Relaxed structures from a DFT study of the C54 TiSi2(001) / 15.4 O atoms per nm² / bcc Mo(110) junction

They can include metastable forms and reference structures, such as a clean host or a free molecule. Learned potentials proposed many of the starting structures, and made any amorphous part.

One of the parted halves (O11Si43Ti26), relaxed in r2SCAN with the first 24 atoms held:
80
Lattice="8.2254 0 0 0.3277 9.4739 0 0 0 39" pbc="T T F"
Si 0.713 1.214 6.5
Si 3.481 1.155 6.5
Ti 6.21 1.184 6.507
Si 7.676 3.523 6.5
Ti 2.179 3.553 6.507
Si 4.908 3.582 6.5
Si 3.645 5.892 6.5
Ti 6.374 5.921 6.507
Si 0.877 5.951 6.5
Ti 2.343 8.29 6.507
Si 5.072 8.319 6.5
Si 7.84 8.26 6.5
Ti 0 0 8.623
Si 2.729 0.03 8.63
Si 1.466 2.339 8.63
Ti 4.195 2.368 8.623
Si 6.923 2.398 8.63
Ti 0.164 4.737 8.623
Si 5.661 4.707 8.63
Si 2.893 4.767 8.63
Si 1.63 7.076 8.63
Ti 4.359 7.105 8.623
Si 7.087 7.135 8.63
Si 5.824 9.444 8.63
Si 6.846 0.054 10.783
Si 5.578 2.324 10.79
Si 2.81 2.407 10.759
Ti 8.301 2.366 10.78
Si 1.54 4.699 10.772
Ti 4.28 4.753 10.769
Si 6.999 4.786 10.765
Si 5.745 7.059 10.772
Ti 8.469 7.107 10.785
Si 2.967 7.156 10.772
Si 1.713 9.435 10.77
Ti 4.442 9.471 10.793
Ti 2.09 1.199 12.887
Si 4.816 1.207 12.944
Si 3.552 3.533 12.855
Si 0.787 3.601 12.894
Ti 6.343 3.552 12.897
Ti 2.269 5.916 12.884
Si 4.981 5.95 12.921
Si 7.74 5.885 12.934
Si 0.978 8.337 12.905
Si 3.723 8.251 12.941
Ti 6.435 8.298 12.882
Si 7.611 1.151 12.968
Si 4.945 3.574 14.873
Ti 2.161 3.584 15.025
Si 0.873 6.007 15.015
Si 7.836 8.285 14.969
Ti 6.165 1.13 15.123
Si 0.791 1.193 15.099
Si 3.366 1.2 15.098
Si 3.609 5.826 15.135
Ti 6.32 6.01 15.096
Ti 2.371 8.259 15.104
Si 5.059 8.363 15.115
Si 7.639 3.54 15.215
O 2.236 3.72 17.087
Ti 4.204 3.74 17.11
Ti 4.377 6.946 17.228
O 6.209 0.923 17.336
Si 7.065 2.34 17.306
Si 7.159 4.876 17.286
Ti 1.881 5.578 17.29
O 6.295 6.287 17.328
Ti 6.945 8.313 17.316
Ti 4.216 0.434 17.368
Ti 1.871 1.865 17.442
Si 1.92 8.378 17.612
O 6.193 3.653 17.999
O 3.806 2.144 18.092
O 0.257 5.157 18.132
O 0.349 8.317 18.121
O 0.175 2.106 18.159
O 2.363 0.185 18.325
O 2.683 7.022 18.311
O 5.245 8.369 18.255

One of the parted halves (Mo58OSi9), relaxed in r2SCAN with the first 22 atoms held:
68
Lattice="8.2254 0 0 0.3277 9.4739 0 0 0 39" pbc="T T F"
Mo 4.748 0.096 29.695
Mo 7.769 0.957 29.695
Mo 2.564 1.818 29.695
Mo 5.585 2.68 29.695
Mo 0.381 3.541 29.695
Mo 3.402 4.402 29.695
Mo 6.422 5.263 29.695
Mo 1.218 6.125 29.695
Mo 4.239 6.986 29.695
Mo 7.26 7.847 29.695
Mo 2.055 8.709 29.695
Mo 6.259 0.527 31.912
Mo 1.054 1.388 31.912
Mo 4.075 2.249 31.912
Mo 7.096 3.11 31.912
Mo 1.891 3.972 31.912
Mo 4.912 4.833 31.912
Mo 7.933 5.694 31.912
Mo 2.728 6.555 31.912
Mo 5.749 7.417 31.912
Mo 0.545 8.278 31.912
Mo 3.565 9.139 31.912
O 6.505 5.495 19.589
Si 8.12 5.464 20.08
Mo 1.594 7.094 20.778
Si 4.04 7.733 20.779
Si 1.662 0.028 20.893
Si 4.691 0.448 20.856
Mo 7.525 1.067 20.943
Si 3.115 4.897 20.95
Si 5.539 5.88 20.885
Mo 2.755 2.252 21.01
Si 5.485 2.734 21.088
Si 0.405 3.42 21.072
Si 7.406 7.954 21.163
Mo 7.978 5.651 22.86
Mo 6.251 0.497 23.007
Mo 1.021 1.44 23.044
Mo 4.914 4.751 23.013
Mo 2.746 6.551 23.03
Mo 5.772 7.35 23.009
Mo 3.576 9.153 22.994
Mo 4.069 2.184 23.143
Mo 7.085 3.115 23.112
Mo 1.893 3.985 23.117
Mo 0.611 8.352 23.112
Mo 6.431 5.268 25.234
Mo 1.21 6.145 25.229
Mo 7.266 7.827 25.229
Mo 2.069 8.715 25.246
Mo 4.751 0.064 25.271
Mo 7.767 0.963 25.297
Mo 2.556 1.814 25.305
Mo 5.593 2.656 25.297
Mo 0.379 3.555 25.263
Mo 3.42 4.397 25.278
Mo 4.249 6.964 25.253
Mo 6.264 0.514 27.478
Mo 1.05 1.388 27.484
Mo 4.071 2.246 27.485
Mo 7.083 3.119 27.478
Mo 1.886 3.984 27.48
Mo 4.915 4.833 27.471
Mo 7.931 5.696 27.463
Mo 2.727 6.558 27.465
Mo 5.749 7.404 27.472
Mo 0.549 8.272 27.476
Mo 3.573 9.13 27.473

One of the parted halves (O12Si43Ti26), relaxed in r2SCAN with the first 24 atoms held:
81
Lattice="8.2254 0 0 0.3277 9.4739 0 0 0 39" pbc="T T F"
Si 0.713 1.214 6.5
Si 3.481 1.155 6.5
Ti 6.21 1.184 6.507
Si 7.676 3.523 6.5
Ti 2.179 3.553 6.507
Si 4.908 3.582 6.5
Si 3.645 5.892 6.5
Ti 6.374 5.921 6.507
Si 0.877 5.951 6.5
Ti 2.343 8.29 6.507
Si 5.072 8.319 6.5
Si 7.84 8.26 6.5
Ti 0 0 8.623
Si 2.729 0.03 8.63
Si 1.466 2.339 8.63
Ti 4.195 2.368 8.623
Si 6.923 2.398 8.63
Ti 0.164 4.737 8.623
Si 5.661 4.707 8.63
Si 2.893 4.767 8.63
Si 1.63 7.076 8.63
Ti 4.359 7.105 8.623
Si 7.087 7.135 8.63
Si 5.824 9.444 8.63
Si 6.829 0.022 10.756
Si 5.589 2.343 10.77
Ti 0.084 2.374 10.771
Si 2.81 2.42 10.755
Si 1.553 4.705 10.785
Ti 4.277 4.736 10.778
Si 7.016 4.792 10.784
Si 5.737 7.05 10.775
Si 2.964 7.14 10.8
Ti 8.47 7.105 10.791
Si 1.707 9.42 10.771
Ti 4.436 9.471 10.774
Si 7.562 1.13 12.857
Ti 2.108 1.192 12.857
Si 4.832 1.198 12.891
Si 3.563 3.523 12.89
Si 0.783 3.617 12.917
Ti 6.313 3.558 12.91
Si 4.985 5.936 12.924
Si 7.769 5.873 12.946
Si 3.743 8.266 12.919
Ti 6.465 8.263 12.881
Ti 2.231 5.924 12.951
Si 0.962 8.329 12.951
Si 0.643 1.193 14.897
Si 3.552 1.134 15.014
Ti 6.163 1.091 15.015
Si 4.922 3.555 14.973
Si 3.58 5.882 15.036
Ti 2.159 3.465 15.05
Ti 6.375 5.887 15.104
Si 5.184 8.222 15.096
Si 7.806 8.199 15.068
Ti 2.412 8.386 15.09
Si 7.599 3.423 15.17
Si 0.997 5.974 15.357
O 2.133 3.064 17.025
Ti 1.603 1.23 17.207
Ti 4.126 2.783 17.193
O 2.399 8.762 17.239
O 6.352 5.667 17.301
Ti 4.36 6.016 17.343
Ti 4.42 9.274 17.284
Si 6.705 1.386 17.449
Si 7.078 4.159 17.383
Si 1.506 7.368 17.378
Ti 6.721 7.817 17.418
Ti 1.822 4.761 17.719
O 8.247 1.368 18.042
O 6.126 2.939 18.061
O 4.914 7.619 18.14
O 5.934 0.142 18.223
O 3.404 1.307 18.162
O 3.841 4.412 18.15
O 8.385 7.662 18.191
O 8.362 4.405 18.341
O 2.524 6.459 18.284

One of the parted halves (Mo58Si9), relaxed in r2SCAN with the first 22 atoms held:
67
Lattice="8.2254 0 0 0.3277 9.4739 0 0 0 39" pbc="T T F"
Mo 4.748 0.096 29.695
Mo 7.769 0.957 29.695
Mo 2.564 1.818 29.695
Mo 5.585 2.68 29.695
Mo 0.381 3.541 29.695
Mo 3.402 4.402 29.695
Mo 6.422 5.263 29.695
Mo 1.218 6.125 29.695
Mo 4.239 6.986 29.695
Mo 7.26 7.847 29.695
Mo 2.055 8.709 29.695
Mo 6.259 0.527 31.912
Mo 1.054 1.388 31.912
Mo 4.075 2.249 31.912
Mo 7.096 3.11 31.912
Mo 1.891 3.972 31.912
Mo 4.912 4.833 31.912
Mo 7.933 5.694 31.912
Mo 2.728 6.555 31.912
Mo 5.749 7.417 31.912
Mo 0.545 8.278 31.912
Mo 3.565 9.139 31.912
Si 8.217 4.752 20.586
Si 0.573 2.555 20.687
Mo 7.381 0.532 20.895
Mo 2.922 1.713 20.938
Mo 1.717 6.447 20.874
Si 4.116 7.185 20.913
Si 5.203 9.364 20.931
Si 5.481 2.281 20.981
Si 3.416 4.377 21.009
Si 6.019 5.428 21.033
Si 7.64 7.475 20.979
Si 2.013 8.951 21.073
Mo 7.096 3.13 22.844
Mo 1.831 3.956 22.943
Mo 1.05 1.353 22.987
Mo 7.941 5.723 23.019
Mo 5.775 7.407 22.963
Mo 6.237 0.552 23.103
Mo 4.062 2.274 23.106
Mo 4.883 4.821 23.147
Mo 2.769 6.557 23.115
Mo 0.581 8.276 23.095
Mo 3.612 9.139 23.102
Mo 0.374 3.535 25.181
Mo 4.743 0.101 25.293
Mo 7.775 0.977 25.259
Mo 2.546 1.823 25.271
Mo 5.607 2.693 25.273
Mo 3.365 4.395 25.273
Mo 6.434 5.262 25.26
Mo 1.218 6.116 25.277
Mo 4.27 6.984 25.299
Mo 7.259 7.857 25.253
Mo 2.06 8.709 25.272
Mo 6.268 0.526 27.48
Mo 1.051 1.396 27.469
Mo 4.073 2.254 27.481
Mo 7.092 3.114 27.466
Mo 1.882 3.969 27.471
Mo 4.912 4.828 27.485
Mo 7.929 5.688 27.465
Mo 2.727 6.554 27.482
Mo 5.746 7.412 27.477
Mo 0.545 8.277 27.479
Mo 3.572 9.147 27.483

One of the parted halves (O12Si42Ti26), relaxed in r2SCAN with the first 24 atoms held:
80
Lattice="8.2254 0 0 0.3277 9.4739 0 0 0 39" pbc="T T F"
Si 0.713 1.214 6.5
Si 3.481 1.155 6.5
Ti 6.21 1.184 6.507
Si 7.676 3.523 6.5
Ti 2.179 3.553 6.507
Si 4.908 3.582 6.5
Si 3.645 5.892 6.5
Ti 6.374 5.921 6.507
Si 0.877 5.951 6.5
Ti 2.343 8.29 6.507
Si 5.072 8.319 6.5
Si 7.84 8.26 6.5
Ti 0 0 8.623
Si 2.729 0.03 8.63
Si 1.466 2.339 8.63
Ti 4.195 2.368 8.623
Si 6.923 2.398 8.63
Ti 0.164 4.737 8.623
Si 5.661 4.707 8.63
Si 2.893 4.767 8.63
Si 1.63 7.076 8.63
Ti 4.359 7.105 8.623
Si 7.087 7.135 8.63
Si 5.824 9.444 8.63
Si 6.836 0.028 10.775
Si 5.584 2.329 10.771
Si 2.807 2.41 10.756
Ti 8.306 2.368 10.781
Si 1.552 4.705 10.77
Ti 4.28 4.739 10.775
Si 7.01 4.794 10.775
Ti 0.254 7.115 10.777
Si 2.962 7.143 10.778
Si 5.741 7.066 10.783
Si 1.715 9.427 10.766
Ti 4.426 9.458 10.784
Si 7.582 1.131 12.898
Ti 2.068 1.203 12.873
Si 4.799 1.204 12.886
Si 3.576 3.504 12.879
Si 0.795 3.622 12.909
Ti 6.311 3.556 12.909
Ti 2.272 5.918 12.909
Si 7.805 5.891 12.899
Si 4.966 5.961 12.909
Ti 6.447 8.284 12.911
Si 0.983 8.336 12.954
Si 3.674 8.265 12.97
Si 3.443 1.127 14.966
Ti 6.121 1.12 15.042
Si 4.912 3.58 14.985
Ti 6.432 5.956 15.03
Si 7.92 8.231 15.011
Si 0.672 1.264 15.051
Si 7.687 3.524 15.106
Ti 2.209 3.556 15.067
Si 3.576 5.9 15.098
Si 0.938 5.951 15.129
Si 5.016 8.18 15.053
Ti 2.354 8.332 15.277
O 5.988 0.919 17.029
O 2.47 3.389 17
O 6.547 5.807 17.043
Ti 7.706 0.293 17.234
Ti 1.973 1.585 17.309
Si 7.321 4.35 17.323
Ti 4.805 6.517 17.302
Ti 4.652 9.451 17.255
Ti 2.13 5.234 17.511
O 2.618 9.02 17.497
Ti 4.556 3.172 17.554
Si 1.62 7.742 17.832
O 6.264 3.427 18.135
O 0.455 4.702 18.104
O 4.071 4.912 18.065
O 0.418 1.576 18.157
O 3.732 1.594 18.219
O 5.127 8.029 18.241
O 8.398 8.261 18.277
O 2.408 6.688 18.738

One of the parted halves (Mo58Si10), relaxed in r2SCAN with the first 22 atoms held:
68
Lattice="8.2254 0 0 0.3277 9.4739 0 0 0 39" pbc="T T F"
Mo 4.748 0.096 29.695
Mo 7.769 0.957 29.695
Mo 2.564 1.818 29.695
Mo 5.585 2.68 29.695
Mo 0.381 3.541 29.695
Mo 3.402 4.402 29.695
Mo 6.422 5.263 29.695
Mo 1.218 6.125 29.695
Mo 4.239 6.986 29.695
Mo 7.26 7.847 29.695
Mo 2.055 8.709 29.695
Mo 6.259 0.527 31.912
Mo 1.054 1.388 31.912
Mo 4.075 2.249 31.912
Mo 7.096 3.11 31.912
Mo 1.891 3.972 31.912
Mo 4.912 4.833 31.912
Mo 7.933 5.694 31.912
Mo 2.728 6.555 31.912
Mo 5.749 7.417 31.912
Mo 0.545 8.278 31.912
Mo 3.565 9.139 31.912
Si 6.918 3.037 19.662
Si 7.862 5.383 20.029
Mo 1.516 6.96 20.68
Si 4.732 0.494 20.909
Mo 7.691 0.968 20.858
Mo 2.696 2.128 20.946
Si 4.91 3.433 20.894
Si 4.008 7.62 20.866
Si 2.03 9.342 20.915
Si 2.823 4.795 20.984
Si 5.824 5.984 20.984
Si 7.36 7.954 21.132
Si 0.515 3.354 21.202
Mo 7.94 5.651 22.821
Mo 6.303 0.498 23.002
Mo 1.063 1.394 23.042
Mo 2.703 6.557 23.014
Mo 3.617 9.165 23.018
Mo 4.104 2.225 23.059
Mo 7.046 3.082 23.058
Mo 4.872 4.825 23.071
Mo 5.771 7.432 23.097
Mo 0.623 8.3 23.093
Mo 1.909 3.941 23.205
Mo 6.429 5.27 25.238
Mo 1.203 6.124 25.241
Mo 7.273 7.824 25.231
Mo 2.072 8.708 25.247
Mo 4.75 0.098 25.269
Mo 7.772 0.955 25.282
Mo 2.579 1.803 25.301
Mo 5.596 2.67 25.259
Mo 0.351 3.538 25.257
Mo 3.413 4.395 25.291
Mo 4.239 6.979 25.27
Mo 6.269 0.517 27.471
Mo 1.052 1.391 27.482
Mo 4.073 2.249 27.485
Mo 7.084 3.116 27.472
Mo 1.886 3.978 27.483
Mo 4.92 4.835 27.476
Mo 7.934 5.695 27.464
Mo 2.724 6.557 27.468
Mo 5.753 7.411 27.471
Mo 0.555 8.273 27.478
Mo 3.577 9.134 27.478

One of the parted halves (O11Si42Ti26), relaxed in r2SCAN with the first 24 atoms held:
79
Lattice="8.2254 0 0 0.3277 9.4739 0 0 0 39" pbc="T T F"
Si 0.713 1.214 6.5
Si 3.481 1.155 6.5
Ti 6.21 1.184 6.507
Si 7.676 3.523 6.5
Ti 2.179 3.553 6.507
Si 4.908 3.582 6.5
Si 3.645 5.892 6.5
Ti 6.374 5.921 6.507
Si 0.877 5.951 6.5
Ti 2.343 8.29 6.507
Si 5.072 8.319 6.5
Si 7.84 8.26 6.5
Ti 0 0 8.623
Si 2.729 0.03 8.63
Si 1.466 2.339 8.63
Ti 4.195 2.368 8.623
Si 6.923 2.398 8.63
Ti 0.164 4.737 8.623
Si 5.661 4.707 8.63
Si 2.893 4.767 8.63
Si 1.63 7.076 8.63
Ti 4.359 7.105 8.623
Si 7.087 7.135 8.63
Si 5.824 9.444 8.63
Si 6.839 0.031 10.781
Si 5.586 2.33 10.78
Si 2.807 2.404 10.76
Ti 8.305 2.365 10.783
Si 1.545 4.695 10.761
Ti 4.277 4.738 10.772
Si 7.007 4.788 10.774
Ti 0.255 7.114 10.777
Si 2.965 7.146 10.768
Si 5.745 7.068 10.781
Si 1.717 9.43 10.768
Ti 4.428 9.458 10.79
Si 7.587 1.136 12.908
Ti 2.071 1.204 12.881
Si 4.794 1.208 12.899
Si 3.575 3.506 12.884
Si 0.793 3.619 12.907
Ti 6.306 3.562 12.931
Ti 2.27 5.912 12.878
Si 7.805 5.884 12.888
Si 4.958 5.965 12.889
Ti 6.445 8.288 12.915
Si 0.999 8.335 12.952
Si 3.662 8.264 12.974
Si 3.439 1.138 14.99
Si 4.897 3.555 15.025
Ti 6.415 5.978 14.989
Si 4.997 8.212 15.049
Si 7.939 8.241 14.999
Ti 6.127 1.106 15.062
Si 0.685 1.279 15.059
Si 7.678 3.539 15.136
Ti 2.204 3.571 15.076
Si 3.559 5.912 15.055
Si 0.934 5.974 15.082
Ti 2.352 8.325 15.308
O 6.052 0.845 17.044
O 2.414 3.442 17.032
O 6.516 5.859 16.993
Ti 4.797 6.608 17.233
Ti 4.326 0.047 17.255
Ti 7.762 0.249 17.252
Ti 1.969 1.614 17.31
Si 7.287 4.406 17.326
Ti 2.065 5.314 17.383
Ti 4.44 3.356 17.597
O 2.591 9.04 17.592
O 0.415 4.83 18.1
O 3.903 5.15 18.119
Si 1.694 7.721 18.081
O 0.406 1.596 18.153
O 3.759 1.686 18.188
O 6.17 3.556 18.154
O 5.063 8.062 18.255
O 8.425 8.262 18.371

One of the parted halves (Mo58OSi10), relaxed in r2SCAN with the first 22 atoms held:
69
Lattice="8.2254 0 0 0.3277 9.4739 0 0 0 39" pbc="T T F"
Mo 4.748 0.096 29.695
Mo 7.769 0.957 29.695
Mo 2.564 1.818 29.695
Mo 5.585 2.68 29.695
Mo 0.381 3.541 29.695
Mo 3.402 4.402 29.695
Mo 6.422 5.263 29.695
Mo 1.218 6.125 29.695
Mo 4.239 6.986 29.695
Mo 7.26 7.847 29.695
Mo 2.055 8.709 29.695
Mo 6.259 0.527 31.912
Mo 1.054 1.388 31.912
Mo 4.075 2.249 31.912
Mo 7.096 3.11 31.912
Mo 1.891 3.972 31.912
Mo 4.912 4.833 31.912
Mo 7.933 5.694 31.912
Mo 2.728 6.555 31.912
Mo 5.749 7.417 31.912
Mo 0.545 8.278 31.912
Mo 3.565 9.139 31.912
O 8.301 4.301 19.938
Si 0.939 8.47 19.956
Si 3.461 2.901 20.418
Si 5.191 6.432 20.736
Mo 2.165 0.885 20.849
Mo 7.363 0.789 20.868
Si 0.537 2.898 20.89
Si 6.922 4.805 20.911
Si 3.22 5.142 20.898
Mo 1.005 6.108 20.885
Si 2.983 7.809 20.945
Si 4.711 0.356 21.028
Si 5.718 2.677 20.979
Si 7.19 7.742 21.091
Mo 1.913 3.922 22.918
Mo 4.057 2.22 23.009
Mo 7.124 3.124 23.014
Mo 4.908 4.86 22.962
Mo 0.584 8.31 23.004
Mo 6.216 0.51 23.095
Mo 1.014 1.353 23.092
Mo 7.905 5.742 23.076
Mo 2.683 6.523 23.118
Mo 5.695 7.431 23.124
Mo 3.566 9.099 23.115
Mo 0.388 3.553 25.23
Mo 3.405 4.365 25.217
Mo 4.725 0.106 25.31
Mo 7.758 0.97 25.279
Mo 2.562 1.816 25.272
Mo 5.581 2.683 25.259
Mo 6.404 5.252 25.257
Mo 1.225 6.11 25.26
Mo 4.248 6.964 25.3
Mo 7.265 7.857 25.256
Mo 2.035 8.71 25.262
Mo 6.265 0.525 27.477
Mo 1.056 1.392 27.478
Mo 4.069 2.26 27.473
Mo 7.093 3.113 27.473
Mo 1.892 3.972 27.468
Mo 4.915 4.825 27.469
Mo 7.925 5.693 27.473
Mo 2.727 6.544 27.474
Mo 5.744 7.41 27.482
Mo 0.544 8.277 27.476
Mo 3.569 9.14 27.485

One of the parted halves (O6Si52Ti26), relaxed in r2SCAN with the first 24 atoms held:
84
Lattice="8.2254 0 0 0.3277 9.4739 0 0 0 39" pbc="T T F"
Si 0.713 1.214 6.5
Si 3.481 1.155 6.5
Ti 6.21 1.184 6.507
Si 7.676 3.523 6.5
Ti 2.179 3.553 6.507
Si 4.908 3.582 6.5
Si 3.645 5.892 6.5
Ti 6.374 5.921 6.507
Si 0.877 5.951 6.5
Ti 2.343 8.29 6.507
Si 5.072 8.319 6.5
Si 7.84 8.26 6.5
Ti 0 0 8.623
Si 2.729 0.03 8.63
Si 1.466 2.339 8.63
Ti 4.195 2.368 8.623
Si 6.923 2.398 8.63
Ti 0.164 4.737 8.623
Si 5.661 4.707 8.63
Si 2.893 4.767 8.63
Si 1.63 7.076 8.63
Ti 4.359 7.105 8.623
Si 7.087 7.135 8.63
Si 5.824 9.444 8.63
Ti 4.126 0.021 10.765
Si 6.838 0.059 10.766
Si 5.588 2.335 10.798
Ti 0.082 2.374 10.801
Si 2.806 2.423 10.78
Si 1.55 4.7 10.798
Ti 4.271 4.725 10.788
Si 7.003 4.767 10.784
Si 2.965 7.136 10.764
Si 5.737 7.055 10.765
Ti 8.466 7.108 10.754
Si 1.714 9.441 10.752
Si 0.94 8.326 12.843
Si 3.765 8.257 12.826
Si 7.572 1.14 12.949
Ti 2.096 1.17 12.875
Ti 6.28 3.552 12.941
Ti 2.292 5.929 12.935
Si 4.974 5.934 12.915
Si 7.785 5.895 12.87
Ti 6.465 8.288 12.863
Si 4.809 1.221 12.966
Si 3.548 3.509 12.969
Si 0.823 3.588 12.954
Ti 2.337 8.287 14.872
Si 0.753 1.196 15.044
Ti 6.418 5.858 14.989
Si 5.103 8.196 14.993
Si 7.906 8.297 15.048
Si 3.419 1.09 15.052
Si 7.706 3.384 15.07
Si 4.82 3.543 15.14
Si 0.921 5.969 15.057
Ti 6.169 1.075 15.192
Ti 2.189 3.603 15.223
Si 3.699 5.987 15.169
O 6.588 5.823 16.942
Si 6.202 2.895 17.038
Si 1.323 7.345 17.033
Ti 8.175 4.756 17.102
Ti 3.769 8.699 17.101
Ti 4.809 5.178 17.348
Ti 6.807 7.708 17.313
Ti 3.682 2.124 17.388
Ti 0.71 0.511 17.535
Si 5.713 0.6 17.702
Si 2.421 4.351 17.927
O 2.522 0.711 18.001
O 0.185 1.947 18.565
Si 2.852 6.584 18.755
Si 4.989 7.36 19.036
O 7.728 4.533 19.091
Si 8.501 8.01 19.306
Si 5.412 2.067 19.637
Si 7.624 2.89 19.638
Si 1.01 4.705 19.947
Si 6.612 9.245 19.951
O 5.292 8.296 20.382
O 0.541 3.313 20.784
Si 1.659 6.798 20.817

One of the parted halves (Mo58O6), relaxed in r2SCAN with the first 22 atoms held:
64
Lattice="8.2254 0 0 0.3277 9.4739 0 0 0 39" pbc="T T F"
Mo 4.748 0.096 29.695
Mo 7.769 0.957 29.695
Mo 2.564 1.818 29.695
Mo 5.585 2.68 29.695
Mo 0.381 3.541 29.695
Mo 3.402 4.402 29.695
Mo 6.422 5.263 29.695
Mo 1.218 6.125 29.695
Mo 4.239 6.986 29.695
Mo 7.26 7.847 29.695
Mo 2.055 8.709 29.695
Mo 6.259 0.527 31.912
Mo 1.054 1.388 31.912
Mo 4.075 2.249 31.912
Mo 7.096 3.11 31.912
Mo 1.891 3.972 31.912
Mo 4.912 4.833 31.912
Mo 7.933 5.694 31.912
Mo 2.728 6.555 31.912
Mo 5.749 7.417 31.912
Mo 0.545 8.278 31.912
Mo 3.565 9.139 31.912
O 1.567 0.718 19.851
Mo 8.158 1.093 21.029
Mo 2.56 1.928 21.113
Mo 1.952 8.622 21.093
O 6.393 1.79 21.476
O 3.613 3.575 21.652
O 1.214 6.856 21.653
O 0.149 4.187 21.781
O 6.126 5.953 21.883
Mo 1.839 3.917 22.926
Mo 4.729 4.901 22.939
Mo 7.174 3.035 23.008
Mo 7.876 5.686 23.01
Mo 3.566 9.112 23.03
Mo 6.28 0.452 23.09
Mo 1.145 1.344 23.095
Mo 2.665 6.492 23.088
Mo 5.691 7.466 23.114
Mo 0.475 8.303 23.076
Mo 4.134 2.21 23.165
Mo 5.614 2.692 25.244
Mo 0.413 3.528 25.226
Mo 3.423 4.405 25.249
Mo 6.423 5.231 25.191
Mo 1.218 6.107 25.238
Mo 4.245 6.98 25.242
Mo 4.754 0.099 25.314
Mo 7.747 0.952 25.276
Mo 2.606 1.828 25.274
Mo 7.237 7.824 25.286
Mo 2.054 8.693 25.252
Mo 6.253 0.526 27.474
Mo 1.047 1.381 27.494
Mo 4.071 2.259 27.481
Mo 7.082 3.117 27.469
Mo 1.88 3.971 27.468
Mo 4.905 4.837 27.474
Mo 7.929 5.676 27.475
Mo 2.721 6.555 27.481
Mo 5.751 7.398 27.463
Mo 0.541 8.265 27.482
Mo 3.569 9.137 27.488

One of the parted halves (O7Si52Ti26), relaxed in r2SCAN with the first 24 atoms held:
85
Lattice="8.2254 0 0 0.3277 9.4739 0 0 0 39" pbc="T T F"
Si 0.713 1.214 6.5
Si 3.481 1.155 6.5
Ti 6.21 1.184 6.507
Si 7.676 3.523 6.5
Ti 2.179 3.553 6.507
Si 4.908 3.582 6.5
Si 3.645 5.892 6.5
Ti 6.374 5.921 6.507
Si 0.877 5.951 6.5
Ti 2.343 8.29 6.507
Si 5.072 8.319 6.5
Si 7.84 8.26 6.5
Ti 0 0 8.623
Si 2.729 0.03 8.63
Si 1.466 2.339 8.63
Ti 4.195 2.368 8.623
Si 6.923 2.398 8.63
Ti 0.164 4.737 8.623
Si 5.661 4.707 8.63
Si 2.893 4.767 8.63
Si 1.63 7.076 8.63
Ti 4.359 7.105 8.623
Si 7.087 7.135 8.63
Si 5.824 9.444 8.63
Si 1.717 9.436 10.744
Ti 4.123 0.011 10.768
Si 6.845 0.06 10.756
Si 5.588 2.339 10.788
Ti 0.085 2.375 10.799
Si 2.809 2.426 10.771
Si 1.556 4.709 10.805
Ti 4.274 4.726 10.791
Si 7.01 4.767 10.788
Si 5.731 7.043 10.755
Si 2.959 7.127 10.784
Ti 8.463 7.104 10.762
Si 0.952 8.323 12.843
Ti 6.446 8.289 12.818
Si 7.566 1.142 12.942
Ti 2.1 1.17 12.857
Si 4.827 1.225 12.946
Si 3.555 3.506 12.949
Si 0.826 3.595 12.945
Ti 6.287 3.552 12.93
Si 4.986 5.94 12.93
Si 7.766 5.895 12.898
Si 3.763 8.257 12.853
Ti 2.278 5.928 12.988
Ti 2.341 8.324 14.921
Si 7.857 8.291 14.91
Si 3.446 1.102 15.003
Si 0.757 1.211 15.006
Si 5.146 8.217 15.005
Si 7.714 3.406 15.069
Si 4.85 3.57 15.098
Ti 6.413 5.861 15.065
Ti 6.176 1.067 15.202
Ti 2.184 3.595 15.185
Si 0.895 6.014 15.173
Si 3.722 5.977 15.17
Si 6.268 2.915 16.953
O 6.559 5.947 17.101
Si 1.501 7.473 17.122
Ti 8.079 4.705 17.214
Ti 6.97 7.848 17.179
Ti 3.919 8.838 17.16
Ti 3.724 2.281 17.285
Ti 4.819 5.053 17.388
Ti 0.865 0.694 17.519
Si 2.337 4.691 17.707
Si 5.8 0.751 17.866
O 2.651 0.873 18.002
O 0.293 2.323 18.306
O 3.588 3.76 18.466
Si 3.13 6.715 18.918
Si 5.231 7.765 18.981
O 4.793 6.107 19.231
O 7.627 4.593 19.279
Si 0.797 8.243 19.291
Si 7.849 2.89 19.7
Si 0.976 4.924 19.893
Si 6.929 9.025 19.859
Si 5.78 1.763 20.165
O 0.928 3.414 20.621
Si 1.845 6.848 20.892

One of the parted halves (Mo58O5), relaxed in r2SCAN with the first 22 atoms held:
63
Lattice="8.2254 0 0 0.3277 9.4739 0 0 0 39" pbc="T T F"
Mo 4.748 0.096 29.695
Mo 7.769 0.957 29.695
Mo 2.564 1.818 29.695
Mo 5.585 2.68 29.695
Mo 0.381 3.541 29.695
Mo 3.402 4.402 29.695
Mo 6.422 5.263 29.695
Mo 1.218 6.125 29.695
Mo 4.239 6.986 29.695
Mo 7.26 7.847 29.695
Mo 2.055 8.709 29.695
Mo 6.259 0.527 31.912
Mo 1.054 1.388 31.912
Mo 4.075 2.249 31.912
Mo 7.096 3.11 31.912
Mo 1.891 3.972 31.912
Mo 4.912 4.833 31.912
Mo 7.933 5.694 31.912
Mo 2.728 6.555 31.912
Mo 5.749 7.417 31.912
Mo 0.545 8.278 31.912
Mo 3.565 9.139 31.912
O 1.459 0.777 19.87
Mo 8.082 1.186 21.067
Mo 2.484 1.972 21.114
Mo 1.888 8.663 21.093
O 6.311 1.894 21.56
O 3.595 3.583 21.676
O 1.158 6.865 21.668
O 6.187 5.927 21.891
Mo 1.914 3.944 22.994
Mo 4.754 4.914 22.955
Mo 7.915 5.581 22.988
Mo 3.541 9.129 23.005
Mo 6.257 0.452 23.1
Mo 1.107 1.386 23.12
Mo 4.132 2.194 23.149
Mo 7.13 3.078 23.078
Mo 2.663 6.516 23.07
Mo 5.696 7.473 23.109
Mo 0.457 8.326 23.072
Mo 5.614 2.701 25.247
Mo 3.416 4.413 25.248
Mo 6.422 5.244 25.203
Mo 1.207 6.106 25.234
Mo 4.237 6.982 25.236
Mo 2.053 8.694 25.248
Mo 4.748 0.096 25.309
Mo 7.745 0.958 25.286
Mo 2.602 1.824 25.277
Mo 0.409 3.535 25.253
Mo 7.236 7.809 25.264
Mo 6.251 0.524 27.47
Mo 1.049 1.378 27.5
Mo 4.067 2.257 27.482
Mo 7.083 3.122 27.472
Mo 1.883 3.976 27.467
Mo 4.909 4.838 27.473
Mo 7.934 5.683 27.481
Mo 2.726 6.556 27.478
Mo 5.754 7.401 27.463
Mo 0.541 8.263 27.478
Mo 3.569 9.135 27.485
